Relaxed point defects in Ba2Sr2As2O (I4/mmm)

Each is one defect in a periodic cell, named by the atoms that it adds and removes. Nearby atoms may have rearranged, and its site needn't be the most stable one. Unless it was free, the lattice is the bulk crystal's, which may come from another functional.

Ba in place of one As atom (As15Ba17O8Sr16, charge -1, atomic moments summing to 0.8 μB), relaxed in r2SCAN+rVV10:
56
Lattice="-9.809 0 0 0 -9.809 0 -4.9045 -4.9045 17.0405" pbc="T T T"
Sr -4.907 -7.359 0.009
Sr -7.357 -4.911 0.006
Sr -2.458 -4.909 0.002
Sr -4.908 -2.46 0
As -2.469 -7.359 2.178
As -7.336 -7.341 2.174
As -7.354 -2.474 2.173
As -2.475 -2.478 2.168
Ba -9.824 -9.833 2.542
Ba -4.883 -4.879 2.933
Ba -4.93 -9.823 3.014
Ba -9.822 -4.924 3.016
Ba -2.546 -7.288 5.511
Ba -7.201 -7.195 5.542
Ba -7.3 -2.529 5.514
Ba -2.493 -2.485 5.543
Ba -9.643 -9.62 5.655
As -9.807 -4.942 6.349
As -4.895 -4.89 6.293
As -4.942 -9.794 6.352
Sr -4.906 -7.342 8.54
Sr -7.349 -4.902 8.539
Sr -2.468 -4.906 8.52
Sr -4.909 -2.47 8.517
Sr -2.511 -9.808 8.609
Sr -9.813 -2.507 8.61
O -12.283 -12.279 8.681
O -7.346 -12.278 8.697
Sr -7.277 -9.814 8.668
O -12.282 -7.343 8.708
Sr -9.82 -7.277 8.675
O -7.353 -7.348 8.679
As -9.809 -9.808 10.758
As -4.908 -9.815 10.79
As -9.816 -4.909 10.792
As -4.91 -4.907 10.764
Ba -12.282 -12.275 11.463
Ba -7.364 -12.274 11.479
Ba -12.284 -7.344 11.482
Ba -7.343 -7.33 11.49
Ba -9.815 -9.816 14.122
Ba -4.906 -9.818 14.118
Ba -9.818 -4.902 14.111
Ba -4.908 -4.904 14.106
As -12.262 -12.267 14.803
As -7.363 -12.268 14.804
As -12.264 -7.364 14.803
As -7.365 -7.366 14.798
O -4.908 -9.819 16.949
O -9.816 -4.91 16.945
O -4.909 -4.913 16.913
Sr -4.907 -12.242 16.991
O -9.812 -9.814 16.972
Sr -4.909 -7.394 16.985
Sr -12.239 -4.909 16.987
Sr -7.391 -4.914 16.989

Ba in place of one As atom (As15Ba17O8Sr16, charge -3), relaxed in r2SCAN+rVV10:
56
Lattice="-9.809 0 0 0 -9.809 0 -4.9045 -4.9045 17.0405" pbc="T T T"
Sr -4.906 -7.35 0.013
Sr -7.351 -4.907 0.012
Sr -2.458 -4.903 0.014
Sr -4.901 -2.457 0.013
As -2.473 -7.337 2.134
As -7.333 -2.476 2.13
As -7.323 -7.327 2.159
As -2.479 -2.482 2.16
Ba -9.804 -9.81 2.556
Ba -4.914 -9.804 3.041
Ba -9.81 -4.894 3.042
Ba -4.907 -4.902 2.996
Ba -7.321 -7.319 5.546
Ba -2.462 -7.344 5.459
Ba -7.353 -2.452 5.465
Ba -2.487 -2.486 5.549
Ba -9.809 -9.807 5.602
As -4.905 -4.902 6.317
As -4.906 -9.802 6.366
As -9.813 -4.9 6.367
Sr -4.899 -7.341 8.512
Sr -7.342 -4.897 8.507
Sr -2.466 -4.907 8.513
Sr -4.91 -2.464 8.508
Sr -7.307 -9.809 8.648
Sr -2.503 -9.802 8.644
Sr -9.813 -7.303 8.645
Sr -9.806 -2.499 8.646
O -12.284 -12.282 8.727
O -7.333 -7.33 8.731
O -7.335 -12.28 8.763
O -12.282 -7.333 8.758
As -9.809 -9.803 10.793
As -4.897 -9.81 10.819
As -9.801 -4.906 10.819
As -4.901 -4.902 10.768
Ba -12.292 -12.281 11.46
Ba -7.346 -12.269 11.466
Ba -12.278 -7.337 11.467
Ba -7.331 -7.321 11.461
Ba -9.804 -9.813 14.111
Ba -4.902 -9.811 14.107
Ba -9.806 -4.906 14.107
Ba -4.907 -4.9 14.098
As -12.262 -12.261 14.8
As -7.364 -12.256 14.803
As -12.268 -7.355 14.804
As -7.359 -7.358 14.801
O -4.903 -4.904 16.82
O -9.81 -9.808 16.907
O -4.904 -9.809 16.922
O -9.808 -4.904 16.923
Sr -4.908 -12.241 17.011
Sr -4.9 -7.375 17.004
Sr -12.241 -4.908 17.004
Sr -7.375 -4.9 17.01

Ba in place of one As atom (As15Ba17O8Sr16, charge +2, atomic moments summing to 0.3 μB), loosely relaxed in r2SCAN+rVV10:
56
Lattice="-9.809 0 0 0 -9.809 0 -4.9045 -4.9045 17.0405" pbc="T T T"
O -4.871 -9.805 0.043
Sr -9.762 -7.342 0.035
Sr -4.846 -7.345 0.013
O -9.766 -4.904 0.045
Sr -7.305 -4.901 0.02
Sr -9.762 -2.465 0.03
Sr -4.839 -2.456 0.034
O -9.72 -9.806 0.09
Sr -2.397 -9.806 0.116
O -4.843 -4.899 0.053
Sr -2.398 -4.905 0.068
As -7.289 -7.296 2.21
As -7.292 -2.505 2.223
As -2.429 -7.354 2.33
As -2.387 -2.463 2.337
Ba -9.271 -9.794 2.754
Ba -5.236 -9.793 2.817
Ba -4.863 -4.908 2.947
Ba -9.746 -4.925 2.992
Ba -2.294 -9.822 4.366
Ba -7.248 -2.559 5.621
Ba -7.274 -7.26 5.673
Ba -2.477 -6.898 5.783
Ba -2.5 -2.93 5.842
As -4.905 -9.797 6.289
As -9.735 -4.886 6.416
As -4.951 -4.9 6.415
O -7.339 -12.246 8.527
O -7.339 -7.374 8.474
Sr -4.895 -12.273 8.62
Sr -7.272 -9.813 8.584
Sr -2.487 -9.809 8.575
O -12.233 -7.342 8.571
Sr -9.781 -7.323 8.613
Sr -4.885 -7.343 8.61
Sr -7.335 -4.901 8.628
O -12.237 -2.479 8.553
Sr -9.775 -2.485 8.611
Sr -12.232 -4.913 8.854
As -9.776 -9.81 10.714
As -4.888 -9.806 10.774
As -9.757 -4.911 10.817
As -4.903 -4.903 10.823
Ba -7.326 -12.238 11.547
Ba -12.221 -12.217 11.56
Ba -12.23 -7.408 11.561
Ba -7.32 -7.38 11.551
Ba -9.689 -4.905 14.135
Ba -4.921 -4.9 14.126
Ba -9.746 -9.803 14.151
Ba -4.872 -9.815 14.163
As -12.205 -12.238 14.835
As -12.205 -7.379 14.836
As -7.302 -12.264 14.884
As -7.3 -7.354 14.885
Sr -12.199 -4.904 16.791

Ba in place of one As atom (As15Ba17O8Sr16, charge +4, atomic moments summing to 0.2 μB), relaxed in r2SCAN+rVV10:
56
Lattice="-9.809 0 0 0 -9.809 0 -4.9045 -4.9045 17.0405" pbc="T T T"
Sr -9.757 -7.332 0.012
Sr -4.848 -7.347 0.007
Sr -7.308 -4.9 0
Sr -9.761 -2.468 0.002
Sr -4.843 -2.455 0.028
O -9.716 -9.807 0.092
O -4.871 -9.804 0.055
Sr -2.404 -9.806 0.083
O -9.769 -4.899 0.077
O -4.844 -4.902 0.103
Sr -2.4 -4.902 0.064
As -7.309 -7.301 2.231
As -7.302 -2.495 2.228
As -2.381 -7.388 2.374
As -2.404 -2.428 2.374
Ba -9.308 -9.801 2.654
Ba -5.252 -9.792 2.78
Ba -9.724 -4.884 2.942
Ba -4.895 -4.915 2.872
Ba -2.322 -9.82 4.352
Ba -7.217 -2.579 5.641
Ba -7.234 -7.223 5.681
Ba -2.529 -6.826 5.783
Ba -2.53 -2.96 5.848
As -4.844 -9.826 6.282
As -9.738 -4.911 6.393
As -4.967 -4.905 6.414
O -7.346 -7.387 8.397
O -7.345 -2.429 8.42
O -12.222 -7.349 8.465
O -12.222 -2.473 8.476
Sr -4.894 -12.274 8.646
Sr -4.886 -7.353 8.627
Sr -7.318 -4.903 8.648
Sr -7.246 -9.814 8.657
Sr -2.502 -9.81 8.656
Sr -9.775 -7.271 8.683
Sr -9.767 -2.546 8.681
Sr -12.254 -4.917 8.883
As -9.775 -9.814 10.675
As -4.875 -9.809 10.777
As -9.755 -4.908 10.825
As -4.909 -4.91 10.823
Ba -7.312 -12.251 11.605
Ba -12.226 -12.226 11.608
Ba -12.24 -7.398 11.613
Ba -7.31 -7.371 11.601
Ba -9.746 -9.802 14.12
Ba -9.69 -4.906 14.137
Ba -4.915 -4.902 14.119
Ba -4.869 -9.814 14.16
As -12.198 -12.225 14.849
As -12.201 -7.392 14.847
As -7.304 -12.257 14.905
As -7.305 -7.36 14.904
Sr -12.191 -4.904 16.757

Ba in place of one As atom (As15Ba17O8Sr16, charge -2, atomic moments summing to 0.4 μB), relaxed in r2SCAN+rVV10:
56
Lattice="-9.809 0 0 0 -9.809 0 -4.9045 -4.9045 17.0405" pbc="T T T"
Sr -4.904 -7.35 0.003
Sr -7.351 -4.903 0.006
Sr -2.454 -4.901 0.004
Sr -4.901 -2.454 0.005
As -7.344 -2.458 2.15
As -7.323 -7.328 2.167
As -2.456 -7.346 2.152
As -2.476 -2.479 2.167
Ba -9.803 -9.81 2.538
Ba -4.912 -9.803 3.035
Ba -9.81 -4.892 3.034
Ba -4.902 -4.904 2.955
Ba -2.557 -7.25 5.458
Ba -7.251 -2.556 5.46
Ba -9.804 -9.817 5.619
Ba -7.31 -7.307 5.553
Ba -2.503 -2.5 5.552
As -4.908 -4.904 6.307
As -4.912 -9.806 6.354
As -9.814 -4.898 6.354
Sr -4.9 -7.344 8.535
Sr -7.345 -4.897 8.534
Sr -2.467 -4.91 8.534
Sr -4.912 -2.465 8.535
Sr -7.293 -9.806 8.644
Sr -2.517 -9.808 8.64
Sr -9.811 -7.293 8.641
Sr -9.812 -2.515 8.641
O -12.288 -12.286 8.731
O -7.345 -12.274 8.744
O -12.276 -7.343 8.745
O -7.333 -7.331 8.732
As -9.807 -9.808 10.774
As -4.9 -9.812 10.807
As -9.804 -4.906 10.806
As -4.902 -4.903 10.776
Ba -12.292 -12.278 11.468
Ba -7.354 -12.261 11.47
Ba -12.279 -7.34 11.472
Ba -7.337 -7.325 11.468
Ba -9.809 -9.806 14.122
Ba -4.902 -9.808 14.108
Ba -9.807 -4.904 14.111
Ba -4.908 -4.896 14.1
As -12.262 -12.261 14.801
As -7.358 -12.259 14.804
As -12.266 -7.352 14.802
As -7.357 -7.356 14.803
O -9.808 -9.806 16.932
O -4.902 -9.806 16.921
O -9.807 -4.902 16.922
O -4.901 -4.902 16.869
Sr -4.897 -12.233 16.995
Sr -4.906 -7.38 16.986
Sr -12.233 -4.898 16.985
Sr -7.38 -4.906 16.995

Sr in place of one O atom (As16Ba16O7Sr17, charge +2), relaxed in r2SCAN+rVV10:
56
Lattice="-9.809 0 0 0 -9.809 0 -4.9045 -4.9045 17.0405" pbc="T T T"
O -4.911 -9.812 0.035
O -9.801 -4.909 0.018
Sr -9.796 -2.493 0.021
Sr -2.476 -0.007 0.021
Sr -4.875 -7.339 0.097
Sr -7.341 -4.926 0.104
O -4.896 -4.906 0.119
Sr -2.451 -4.894 0.066
Sr -4.891 -2.476 0.094
Sr -7.295 -9.813 0.368
As -2.417 -7.379 2.253
As -7.355 -7.345 2.296
As -7.354 -2.48 2.295
As -2.415 -2.431 2.253
Ba -9.799 -4.918 2.999
Ba -4.861 -4.905 2.995
Ba -4.794 -9.807 3.058
Ba -9.825 -9.803 3.165
Ba -7.291 -7.284 5.608
Ba -2.412 -7.32 5.636
Ba -7.306 -2.517 5.6
Ba -2.411 -2.486 5.631
As -4.826 -9.807 6.339
As -9.783 -9.811 6.375
As -9.751 -4.904 6.386
As -4.847 -4.901 6.403
Sr -7.291 -9.804 8.3
Sr -12.215 -9.808 8.52
Sr -9.76 -7.356 8.545
O -12.207 -12.269 8.618
Sr -9.761 -12.258 8.55
Sr -4.842 -12.27 8.567
O -7.303 -12.235 8.611
O -7.301 -7.372 8.593
O -12.206 -7.345 8.613
Sr -4.841 -7.343 8.57
Sr -12.185 -4.902 8.629
Sr -7.307 -4.899 8.646
As -4.818 -9.809 10.749
As -9.809 -9.804 10.759
As -9.696 -4.912 10.915
As -4.805 -4.905 10.922
Ba -7.332 -11.859 11.335
Ba -7.338 -7.733 11.336
Ba -12.196 -12.202 11.473
Ba -12.199 -7.412 11.472
Ba -7.16 -4.889 13.012
Ba -9.826 -9.814 14.178
Ba -4.874 -9.802 14.156
Sr -4.121 -4.931 14.168
Ba -10.189 -4.903 14.332
As -7.364 -7.436 14.826
As -12.258 -12.244 14.906
As -7.403 -12.176 14.851
As -12.238 -7.395 14.928
Sr -4.934 -12.23 17.034

Sr in place of one O atom (As16Ba16O7Sr17, charge +4), relaxed in r2SCAN+rVV10:
56
Lattice="-9.809 0 0 0 -9.809 0 -4.9045 -4.9045 17.0405" pbc="T T T"
O -9.803 -4.902 0.022
O -4.929 -9.808 0.055
Sr -2.584 -9.816 0.058
Sr -4.892 -7.327 0.104
Sr -9.808 -7.23 0.068
Sr -7.332 -4.898 0.109
Sr -2.464 -4.906 0.08
Sr -9.826 -2.573 0.068
Sr -4.899 -2.482 0.105
Sr -7.245 -9.803 0.319
As -2.394 -7.407 2.23
As -2.405 -2.413 2.24
As -7.383 -7.359 2.271
As -7.392 -2.44 2.268
Ba -4.823 -9.808 3.116
Ba -9.798 -4.904 3.082
Ba -4.859 -4.905 3.057
Ba -9.816 -9.811 3.267
Ba -7.284 -7.283 5.63
Ba -7.283 -2.532 5.627
Ba -2.407 -7.318 5.653
Ba -2.412 -2.493 5.657
As -4.805 -9.811 6.348
As -9.762 -9.814 6.384
As -9.741 -4.906 6.395
As -4.839 -4.908 6.378
Sr -7.266 -9.811 8.288
Sr -12.203 -9.811 8.516
Sr -9.745 -2.465 8.545
O -12.19 -12.27 8.632
O -7.286 -12.24 8.609
O -12.195 -7.351 8.635
Sr -9.75 -7.351 8.552
O -7.286 -7.38 8.605
Sr -4.826 -7.35 8.554
Sr -12.179 -4.907 8.622
Sr -7.294 -4.906 8.627
Sr -4.823 -2.466 8.561
As -9.787 -9.811 10.77
As -4.798 -9.813 10.75
As -9.732 -4.913 10.894
As -4.806 -4.9 10.905
Ba -7.298 -11.844 11.3
Ba -7.306 -7.782 11.296
Ba -12.162 -12.18 11.441
Ba -12.183 -7.434 11.445
Ba -7.277 -4.916 12.886
Sr -4.251 -4.874 13.989
Ba -4.856 -9.795 14.136
Ba -9.809 -9.807 14.198
Ba -10.241 -4.905 14.302
As -12.318 -12.295 14.948
As -7.271 -12.302 14.891
As -7.304 -7.345 14.879
As -12.341 -7.291 14.972
O -9.802 -9.809 17.015

Sr in place of one O atom (As16Ba16O7Sr17, charge +3, atomic moments summing to 0.2 μB), relaxed in r2SCAN+rVV10:
56
Lattice="-9.809 0 0 0 -9.809 0 -4.9045 -4.9045 17.0405" pbc="T T T"
O -4.911 -9.809 0.043
Sr -2.513 -9.805 0.04
O -9.796 -4.904 0.014
Sr -9.809 -7.285 0.053
Sr -4.887 -7.335 0.103
Sr -7.331 -4.901 0.111
Sr -2.449 -4.907 0.073
Sr -9.809 -2.523 0.06
Sr -4.883 -2.475 0.102
Sr -7.275 -9.815 0.343
As -2.412 -7.381 2.246
As -2.413 -2.428 2.25
As -7.359 -7.347 2.284
As -7.36 -2.463 2.286
Ba -9.798 -4.909 3.044
Ba -4.854 -4.904 3.038
Ba -4.811 -9.807 3.08
Ba -9.821 -9.81 3.19
Ba -7.29 -7.286 5.615
Ba -2.407 -7.324 5.645
Ba -7.294 -2.525 5.616
Ba -2.411 -2.487 5.647
As -4.812 -9.81 6.346
As -9.771 -9.812 6.373
As -9.746 -4.906 6.393
As -4.842 -4.906 6.395
Sr -7.282 -9.809 8.292
Sr -12.204 -9.81 8.525
O -12.198 -12.27 8.626
Sr -9.753 -12.266 8.55
Sr -4.832 -12.272 8.569
O -7.293 -12.239 8.61
Sr -9.756 -7.355 8.554
O -7.293 -7.378 8.606
O -12.201 -7.349 8.628
Sr -4.834 -7.35 8.562
Sr -12.186 -4.905 8.625
Sr -7.297 -4.905 8.634
As -4.804 -9.812 10.748
As -9.8 -9.808 10.768
As -9.725 -4.912 10.887
As -4.804 -4.903 10.926
Ba -7.305 -11.837 11.312
Ba -7.317 -7.78 11.309
Ba -12.177 -12.196 11.459
Ba -12.199 -7.416 11.459
Ba -7.26 -4.905 12.902
Ba -4.853 -9.799 14.148
Sr -4.276 -4.89 14.131
Ba -9.817 -9.813 14.199
Ba -10.226 -4.909 14.312
As -7.319 -7.37 14.85
As -12.289 -12.273 14.927
As -7.314 -12.261 14.867
As -12.295 -7.333 14.945
O -9.794 -9.81 17.033

Sr in place of one As atom (As15Ba16O8Sr17, charge +1, atomic moments summing to 0.6 μB), relaxed in r2SCAN+rVV10:
56
Lattice="-9.809 0 0 0 -9.809 0 -4.9045 -4.9045 17.0405" pbc="T T T"
As -2.419 -7.378 2.23
As -7.328 -7.329 2.187
As -2.459 -2.461 2.197
As -7.372 -2.424 2.227
Ba -9.786 -9.8 2.499
Ba -4.905 -4.903 2.853
Ba -4.905 -9.801 2.978
Ba -9.804 -4.896 2.978
Ba -7.23 -7.222 5.606
Ba -2.659 -7.145 5.555
Ba -7.163 -2.641 5.558
Ba -2.619 -2.612 5.614
Sr -9.855 -9.821 5.695
As -4.89 -9.811 6.322
As -9.821 -4.906 6.321
As -4.917 -4.908 6.314
O -7.37 -12.253 8.557
Sr -4.918 -12.276 8.586
O -2.473 -12.28 8.588
Sr -7.274 -9.803 8.645
O -12.257 -7.367 8.572
O -7.345 -7.342 8.596
Sr -4.901 -7.347 8.575
Sr -12.279 -4.915 8.585
Sr -7.348 -4.898 8.576
Sr -2.548 -9.818 8.661
Sr -9.807 -7.272 8.652
Sr -9.821 -2.545 8.652
As -9.813 -9.812 10.712
As -4.912 -9.812 10.781
As -9.811 -4.905 10.781
As -4.907 -4.904 10.762
Ba -12.28 -12.276 11.516
Ba -7.362 -12.257 11.521
Ba -12.269 -7.352 11.52
Ba -7.344 -7.341 11.51
Ba -9.804 -9.802 14.116
Ba -4.902 -9.803 14.114
Ba -9.8 -4.903 14.115
Ba -4.906 -4.898 14.097
As -12.248 -12.25 14.805
As -7.354 -12.256 14.811
As -12.254 -7.356 14.809
As -7.358 -7.362 14.806
Sr -9.801 -12.256 17.033
Sr -4.887 -12.221 16.965
Sr -12.256 -9.801 17.034
O -9.803 -9.802 17.021
Sr -7.349 -9.803 17.038
O -4.899 -9.803 16.951
Sr -4.907 -7.384 16.965
Sr -9.802 -7.35 17.038
Sr -12.219 -4.889 16.957
O -9.801 -4.899 16.951
Sr -7.382 -4.908 16.973
O -4.894 -4.898 16.954

Sr in place of one As atom (As15Ba16O8Sr17, charge +3), relaxed in r2SCAN+rVV10:
56
Lattice="-9.809 0 0 0 -9.809 0 -4.9045 -4.9045 17.0405" pbc="T T T"
Sr -7.348 -9.744 -0.001
O -9.811 -4.863 0.034
Sr -2.462 -4.83 0.004
O -4.907 -9.758 0.082
O -9.813 -9.711 0.082
O -4.911 -4.826 0.103
Sr -9.818 -2.386 0.077
Sr -4.908 -2.385 0.051
As -7.309 -7.3 2.204
As -2.496 -7.29 2.204
As -7.439 -2.362 2.373
As -2.4 -2.391 2.374
Ba -9.801 -9.321 2.721
Ba -9.797 -5.263 2.77
Ba -4.886 -9.714 2.935
Ba -4.918 -4.901 2.889
Sr -9.831 -2.396 4.271
Ba -2.544 -7.251 5.598
Ba -7.238 -7.276 5.664
Ba -6.879 -2.51 5.737
Ba -2.897 -2.493 5.829
As -9.816 -4.797 6.209
As -4.917 -9.746 6.368
As -4.901 -4.964 6.381
O -12.236 -7.341 8.438
O -7.375 -7.342 8.414
O -7.333 -12.236 8.495
O -2.473 -12.234 8.5
Sr -9.8 -2.476 8.548
Sr -7.309 -9.785 8.606
Sr -2.491 -9.774 8.605
Sr -9.808 -7.27 8.586
Sr -4.897 -7.341 8.609
Sr -12.27 -4.895 8.606
Sr -7.342 -4.885 8.594
Sr -4.91 -12.245 8.846
As -9.808 -9.77 10.686
As -9.806 -4.884 10.75
As -4.902 -9.76 10.797
As -4.905 -4.917 10.793
Ba -12.247 -7.324 11.55
Ba -7.366 -7.321 11.547
Ba -12.207 -12.225 11.552
Ba -7.411 -12.23 11.561
Ba -9.804 -9.735 14.107
Ba -4.905 -9.684 14.107
Ba -9.814 -4.869 14.126
Ba -4.907 -4.907 14.093
As -12.234 -12.192 14.818
As -7.394 -12.195 14.821
As -12.258 -7.288 14.877
As -7.368 -7.292 14.876
Sr -4.909 -12.19 16.759
Sr -7.373 -14.647 17.033
Sr -9.816 -12.198 17.019
Sr -12.26 -9.734 17.031

Sr in place of one As atom (As15Ba16O8Sr17, charge +5), relaxed in r2SCAN+rVV10:
56
Lattice="-9.809 0 0 0 -9.809 0 -4.9045 -4.9045 17.0405" pbc="T T T"
O -9.807 -4.894 0.037
Sr -2.458 -4.858 0.01
Sr -4.906 -2.408 0.035
O -4.904 -9.782 0.062
O -9.812 -9.732 0.071
O -4.908 -4.851 0.12
Sr -9.811 -2.428 0.051
As -7.312 -7.354 2.225
As -2.498 -7.33 2.219
As -7.437 -2.387 2.377
As -2.393 -2.4 2.373
Ba -9.821 -9.393 2.606
Ba -9.789 -5.353 2.737
Ba -4.921 -4.897 2.848
Ba -4.883 -9.737 2.928
Sr -9.82 -2.486 4.171
Ba -7.174 -7.173 5.645
Ba -2.624 -7.154 5.619
Ba -6.869 -2.532 5.755
Ba -2.924 -2.532 5.798
As -9.815 -4.731 6.228
As -4.906 -9.717 6.377
As -4.904 -4.914 6.408
O -7.394 -7.325 8.332
O -2.414 -7.321 8.344
O -7.351 -12.189 8.431
O -2.458 -12.183 8.43
Sr -4.9 -7.286 8.624
Sr -9.809 -7.183 8.649
Sr -12.273 -4.863 8.619
Sr -7.345 -4.859 8.606
Sr -7.23 -9.748 8.684
Sr -2.577 -9.741 8.684
Sr -9.806 -2.504 8.651
Sr -4.909 -12.233 8.823
As -9.807 -9.738 10.601
As -4.903 -9.725 10.811
As -9.806 -4.858 10.765
As -4.901 -4.885 10.79
Ba -12.236 -12.219 11.611
Ba -7.371 -12.237 11.618
Ba -12.253 -7.289 11.624
Ba -7.367 -7.292 11.618
Ba -9.8 -9.755 14.107
Ba -4.912 -9.694 14.127
Ba -4.903 -4.931 14.113
Ba -9.815 -4.867 14.153
As -12.224 -12.209 14.826
As -7.4 -12.207 14.827
As -12.26 -7.318 14.886
As -7.367 -7.319 14.881
Sr -4.908 -12.208 16.727
Sr -12.237 -14.674 17.029
Sr -7.382 -14.675 17.008
Sr -9.81 -12.224 17.03
Sr -12.256 -9.768 17.026

Sr in place of one As atom (As15Ba16O8Sr17, charge -1, atomic moments summing to 0.7 μB), loosely relaxed in r2SCAN+rVV10:
56
Lattice="-9.809 0 0 0 -9.809 0 -4.9045 -4.9045 17.0405" pbc="T T T"
Sr -4.905 -7.354 0.012
Sr -7.354 -4.906 0.009
Sr -2.454 -4.902 0.013
Sr -4.902 -2.454 0.009
As -7.337 -7.335 2.191
As -2.48 -7.33 2.174
As -7.331 -2.478 2.171
As -2.473 -2.47 2.189
Ba -9.803 -9.813 2.683
Ba -4.908 -4.902 2.932
Ba -4.906 -9.812 3.044
Ba -9.804 -4.899 3.045
Ba -2.552 -7.256 5.494
Ba -7.266 -2.54 5.496
Ba -7.238 -7.24 5.566
Ba -2.571 -2.573 5.564
Sr -9.818 -9.807 5.747
As -4.903 -4.904 6.304
As -4.898 -9.808 6.376
As -9.812 -4.913 6.376
Sr -4.893 -7.342 8.531
Sr -7.338 -4.896 8.529
Sr -2.469 -4.917 8.532
Sr -4.914 -2.473 8.53
O -12.282 -12.284 8.684
O -7.358 -12.261 8.687
Sr -7.262 -9.802 8.682
Sr -2.542 -9.819 8.687
O -12.258 -7.361 8.695
Sr -9.8 -7.268 8.688
O -7.335 -7.337 8.684
Sr -9.817 -2.547 8.681
As -9.805 -9.808 10.752
As -4.906 -9.809 10.814
As -9.809 -4.904 10.814
As -4.904 -4.905 10.767
Ba -12.297 -12.29 11.504
Ba -7.346 -12.274 11.498
Ba -12.284 -7.335 11.503
Ba -7.328 -7.321 11.503
Ba -9.809 -9.807 14.135
Ba -4.908 -9.808 14.153
Ba -9.81 -4.901 14.152
Ba -4.908 -4.899 14.154
As -12.262 -12.268 14.814
As -7.351 -12.267 14.812
As -12.263 -7.358 14.812
As -7.351 -7.358 14.814
Sr -7.375 -14.71 17.036
Sr -4.906 -12.242 17.037
O -9.809 -9.808 16.967
O -4.905 -9.809 16.967
Sr -14.709 -7.376 17.032
Sr -12.241 -4.907 17.032
O -9.808 -4.904 16.966
O -4.903 -4.905 16.968

Sr in place of one As atom (As15Ba16O8Sr17, charge -3), relaxed in r2SCAN+rVV10:
56
Lattice="-9.809 0 0 0 -9.809 0 -4.9045 -4.9045 17.0405" pbc="T T T"
Sr -2.468 -9.8 -0.001
Sr -4.91 -7.352 0.018
Sr -0.007 -7.339 0.001
Sr -7.352 -4.91 0.017
Sr -2.455 -4.897 0.02
Sr -4.898 -2.455 0.018
As -7.337 -7.339 2.199
As -2.473 -7.333 2.158
As -7.331 -2.475 2.152
As -2.464 -2.467 2.199
Ba -9.801 -9.817 2.654
Ba -4.904 -4.904 2.969
Ba -4.925 -9.802 3.058
Ba -9.815 -4.881 3.059
Ba -2.482 -7.326 5.48
Ba -7.332 -2.477 5.482
Ba -7.247 -7.254 5.594
Ba -2.558 -2.565 5.593
Sr -9.792 -9.829 5.702
As -4.903 -4.907 6.329
As -4.91 -9.809 6.377
As -9.812 -4.904 6.377
Sr -7.343 -4.894 8.547
Sr -4.916 -2.468 8.547
Sr -4.892 -7.346 8.554
Sr -2.465 -4.918 8.554
O -12.282 -12.285 8.696
Sr -7.294 -9.811 8.671
Sr -2.519 -9.811 8.663
O -12.27 -7.349 8.741
Sr -9.809 -7.292 8.662
O -7.335 -7.338 8.694
Sr -9.809 -2.518 8.671
O -7.345 -12.274 8.755
As -9.807 -9.81 10.751
As -4.895 -9.817 10.803
As -9.8 -4.914 10.802
As -4.901 -4.907 10.76
Ba -12.289 -12.287 11.509
Ba -7.344 -12.275 11.509
Ba -12.279 -7.341 11.51
Ba -7.331 -7.33 11.508
Ba -9.806 -9.81 14.093
Ba -4.897 -9.814 14.111
Ba -9.803 -4.911 14.11
Ba -4.908 -4.899 14.106
As -12.265 -12.256 14.833
As -7.374 -12.244 14.837
As -7.363 -7.354 14.832
As -12.273 -7.347 14.833
O -9.81 -9.807 16.944
O -4.904 -4.903 16.898
O -4.904 -9.808 16.962
Sr -14.706 -7.372 17.024
Sr -12.244 -4.911 17.025
O -9.809 -4.903 16.961

Sr in place of one As atom (As15Ba16O8Sr17, charge +2, atomic moments summing to 0.3 μB), relaxed in r2SCAN+rVV10:
56
Lattice="-9.809 0 0 0 -9.809 0 -4.9045 -4.9045 17.0405" pbc="T T T"
O -4.878 -9.804 0.024
Sr -4.848 -7.351 0.006
Sr -9.756 -7.348 0.035
Sr -9.763 -2.456 0.013
Sr -4.844 -2.449 0.022
O -9.723 -9.808 0.078
Sr -2.398 -9.808 0.117
O -9.775 -4.901 0.056
O -4.841 -4.901 0.059
Sr -2.4 -4.906 0.06
As -7.31 -7.284 2.189
As -7.301 -2.512 2.188
As -2.402 -7.412 2.365
As -2.411 -2.419 2.352
Ba -9.3 -9.825 2.805
Ba -5.309 -9.782 2.828
Ba -4.892 -4.913 2.914
Ba -9.733 -4.874 2.977
Sr -2.405 -9.841 4.236
Ba -7.257 -7.256 5.632
Ba -7.278 -2.508 5.563
Ba -2.499 -6.922 5.725
Ba -2.515 -2.871 5.813
As -4.749 -9.811 6.23
As -9.755 -4.919 6.376
As -4.939 -4.911 6.376
O -7.326 -7.374 8.437
O -7.33 -12.237 8.455
Sr -7.246 -9.81 8.541
Sr -2.463 -9.801 8.537
O -12.223 -7.335 8.547
O -12.226 -2.471 8.52
Sr -4.886 -12.28 8.594
Sr -9.771 -7.317 8.594
Sr -4.872 -7.335 8.588
Sr -7.332 -4.897 8.567
Sr -9.766 -2.491 8.581
Sr -12.222 -4.908 8.822
As -9.754 -9.814 10.683
As -4.874 -9.809 10.747
As -9.741 -4.901 10.793
As -4.905 -4.9 10.789
Ba -12.218 -12.21 11.536
Ba -7.326 -12.237 11.529
Ba -12.226 -7.4 11.538
Ba -7.318 -7.368 11.522
Ba -9.742 -9.797 14.123
Ba -4.881 -9.811 14.141
Ba -9.693 -4.9 14.12
Ba -4.925 -4.896 14.102
As -12.207 -12.237 14.814
As -12.206 -7.387 14.819
As -7.3 -12.258 14.878
As -7.303 -7.363 14.873
Sr -12.207 -4.904 16.779
Sr -12.215 -9.807 17.024
